Relaxed crystal structures

Ca2SiSe4 (Fd-3m), relaxed in r2SCAN:
{"group": "Fd-3m", "origin": 2, "cell": {"a": 11.335}, "sites": [["Ca", "16d", 0.5, 0.5, 0.5], ["Si", "8a", 0.125, 0.125, 0.125], ["Se", "32e", 0.2421, 0.2421, 0.2421]]}

Ca4H5(NH)(NH2) (Cm), relaxed in r2SCAN:
{"group": "Cm", "cell": {"a": 6.455, "b": 3.807, "c": 13.869, "beta": 96.68}, "sites": [["Ca", "2a", 0, 0, 0], ["Ca", "2a", 0.7241, 0, 0.2279], ["Ca", "2a", 0.4489, 0, 0.4595], ["Ca", "2a", 0.8335, 0, 0.6527], ["N", "2a", 0.1392, 0, 0.5518], ["N", "2a", 0.511, 0, 0.7445], ["H", "2a", 0.3163, 0, 0.939], ["H", "2a", 0.6787, 0, 0.0571], ["H", "2a", 0.0437, 0, 0.1677], ["H", "2a", 0.4039, 0, 0.2859], ["H", "2a", 0.7691, 0, 0.3961], ["H", "2a", 0.1156, 0, 0.4771], ["H", "2a", 0.389, 0, 0.786], ["H", "2a", 0.6309, 0, 0.7998]]}

Ca4H5(NH)(NH2) (Cm), relaxed in r2SCAN:
{"group": "Cm", "cell": {"a": 6.594, "b": 3.766, "c": 13.623, "beta": 103.77}, "sites": [["Ca", "2a", 0, 0, 0], ["Ca", "2a", 0.2164, 0, 0.4379], ["Ca", "2a", 0.4503, 0, 0.2393], ["Ca", "2a", 0.6674, 0, 0.6765], ["N", "2a", 0.6391, 0, 0.9027], ["N", "2a", 0.8348, 0, 0.3419], ["H", "2a", 0.0264, 0, 0.7328], ["H", "2a", 0.0875, 0, 0.1769], ["H", "2a", 0.3043, 0, 0.6154], ["H", "2a", 0.3642, 0, 0.0629], ["H", "2a", 0.5798, 0, 0.5023], ["H", "2a", 0.8764, 0, 0.4196], ["H", "4b", 0.0964, 0.2913, 0.8534]]}

Ca4H5(NH)(NH2) (C2/m), relaxed in r2SCAN:
{"group": "C2/m", "cell": {"a": 27.195, "b": 3.633, "c": 6.629, "beta": 92.45}, "sites": [["Ca", "4i", 0.7975, 0, 0.6137], ["Ca", "4i", 0.3015, 0, 0.0567], ["Ca", "4i", 0.9127, 0, 0.9283], ["Ca", "4i", 0.412, 0, 0.4135], ["N", "4i", 0.7532, 0, 0.253], ["N", "4i", 0.4589, 0, 0.7408], ["H", "4i", 0.7911, 0, 0.2711], ["H", "4i", 0.354, 0, 0.673], ["H", "4i", 0.8569, 0, 0.367], ["H", "4i", 0.83, 0, 0.9266], ["H", "4i", 0.3859, 0, 0.0887], ["H", "4i", 0.9487, 0, 0.2601], ["H", "8j", 0.4842, 0.2105, 0.738]]}

Ca4H5(NH)(NH2) (Pmc21), relaxed in r2SCAN:
{"group": "Pmc2_1", "cell": {"a": 3.796, "b": 7.906, "c": 11.494}, "sites": [["Ca", "2a", 0, 0.3292, 0.1301], ["Ca", "2a", 0, 0.169, 0.8365], ["Ca", "2b", 0.5, 0.5243, 0.9043], ["Ca", "2b", 0.5, -0.0367, 0.0829], ["N", "2b", 0.5, 0.2463, -0.0077], ["N", "2a", 0, 0.6095, 1.0313], ["H", "2b", 0.5, 0.2982, 0.2462], ["H", "2b", 0.5, 0.1941, 0.7398], ["H", "2a", 0, -0.0581, -0.0444], ["H", "2a", 0, 0.0287, 0.1795], ["H", "2a", 0, 0.4546, 0.7963], ["H", "2b", 0.5, 0.146, 0.9358], ["H", "2a", 0, 0.6451, 0.117], ["H", "2a", 0, 0.7249, 0.989]]}

Ca4H5(NH)(NH2) (Cm), relaxed in r2SCAN:
{"group": "Cm", "cell": {"a": 6.588, "b": 3.749, "c": 13.87, "beta": 103.76}, "sites": [["Ca", "2a", 0, 0, 0], ["Ca", "2a", 0.4508, 0, 0.2344], ["Ca", "2a", 0.902, 0, 0.4694], ["Ca", "2a", 0.669, 0, 0.6651], ["N", "2a", 0.636, 0, 0.9064], ["N", "2a", 0.2876, 0, 0.5715], ["H", "2a", 0.0332, 0, 0.7307], ["H", "2a", 0.089, 0, 0.176], ["H", "2a", 0.3643, 0, 0.0629], ["H", "2a", 0.8142, 0, 0.296], ["H", "2a", 0.5408, 0, 0.41], ["H", "2a", 0.3301, 0, 0.6478], ["H", "4b", 0.1058, 0.2919, 0.8569]]}
